Relaxed structures: In0.125Ga0.875Sb/AlSb on InAs(001)

Each layer is strained to the substrate's lattice, and an alloy is one quasirandom cell.

A superlattice of the two layers (Al24Ga20In4Sb48), relaxed in r2SCAN:
96
Lattice="8.6069 0 0 0 8.6069 0 0 0 37.4172" pbc="T T T"
Ga 0.025 4.329 0.765
Ga 4.283 4.323 0.774
In 0.026 8.591 0.764
Ga 4.273 8.587 0.775
Sb 6.46 4.392 2.261
Sb 6.367 8.51 2.34
Sb 2.234 0.001 2.438
Sb 2.153 4.308 2.354
Ga 2.173 2.174 3.934
In 6.45 2.168 3.914
Ga 2.168 6.436 3.934
Ga 6.439 6.431 3.926
Sb 0.087 2.15 5.538
Sb 4.305 6.438 5.486
Sb 8.605 6.454 5.462
Sb 4.229 2.159 5.559
Ga 0.013 4.318 7.037
Ga 4.294 4.315 7.039
Ga 0.014 8.589 7.041
Ga 4.292 8.588 7.043
Sb 2.167 4.316 8.569
Sb 6.443 4.303 8.551
Sb 2.153 8.593 8.594
Sb 6.456 8.606 8.574
Ga 2.171 2.168 10.104
Ga 6.436 2.167 10.104
Ga 2.171 6.439 10.104
Ga 6.435 6.439 10.103
Sb 0.001 2.234 11.602
Sb 0.012 6.374 11.581
Sb 4.303 2.15 11.681
Sb 4.289 6.454 11.663
Ga 0.022 4.318 13.206
Ga 4.291 4.314 13.211
In 0.021 8.596 13.225
Ga 4.283 8.593 13.218
Sb 6.46 4.382 14.707
Sb 2.157 4.302 14.785
Sb 6.363 8.519 14.8
Sb 2.243 0.004 14.88
Ga 2.179 2.177 16.375
In 6.442 2.174 16.382
Ga 2.174 6.432 16.365
Ga 6.434 6.425 16.364
Sb 4.303 6.426 17.932
Sb 0.001 6.45 17.886
Sb 0.098 2.154 17.984
Sb 4.216 2.174 18.029
Al 0.02 4.326 19.492
Al 4.285 4.325 19.546
Al 0.02 8.582 19.485
Al 4.285 8.581 19.496
Sb 6.469 4.306 21.049
Sb 6.459 8.604 21.029
Sb 2.138 4.328 21.092
Sb 2.149 8.581 21.072
Al 2.147 2.147 22.606
Al 6.459 2.147 22.598
Al 6.459 6.46 22.604
Al 2.147 6.46 22.655
Sb 8.604 2.15 24.163
Sb 4.305 2.152 24.157
Sb 4.316 6.457 24.177
Sb 8.593 6.458 24.183
Al 4.306 0.005 25.724
Al 8.602 0.005 25.726
Al 4.306 4.3 25.724
Al 8.602 4.3 25.726
Sb 2.148 0.002 27.274
Sb 6.456 0.003 27.279
Sb 2.15 4.304 27.279
Sb 6.454 4.302 27.285
Al 2.146 2.15 28.834
Al 6.458 2.149 28.834
Al 2.146 6.46 28.835
Al 6.457 6.46 28.835
Sb 4.304 2.14 30.376
Sb 8.603 2.151 30.395
Sb 4.302 6.469 30.382
Sb 8.604 6.459 30.401
Al 4.306 4.301 31.905
Al 4.306 0.006 31.954
Al 8.6 0.006 31.962
Al 8.6 4.301 31.952
Sb 2.153 0.015 33.51
Sb 6.45 0.005 33.529
Sb 2.174 4.291 33.467
Sb 6.427 4.303 33.488
Al 2.172 6.438 35.014
Al 2.172 2.173 35.066
Al 6.43 2.172 35.073
Al 6.429 6.439 35.064
Sb 0.022 6.37 36.531
Sb 0.001 2.245 36.576
Sb 4.274 6.455 36.626
Sb 4.298 2.153 36.67
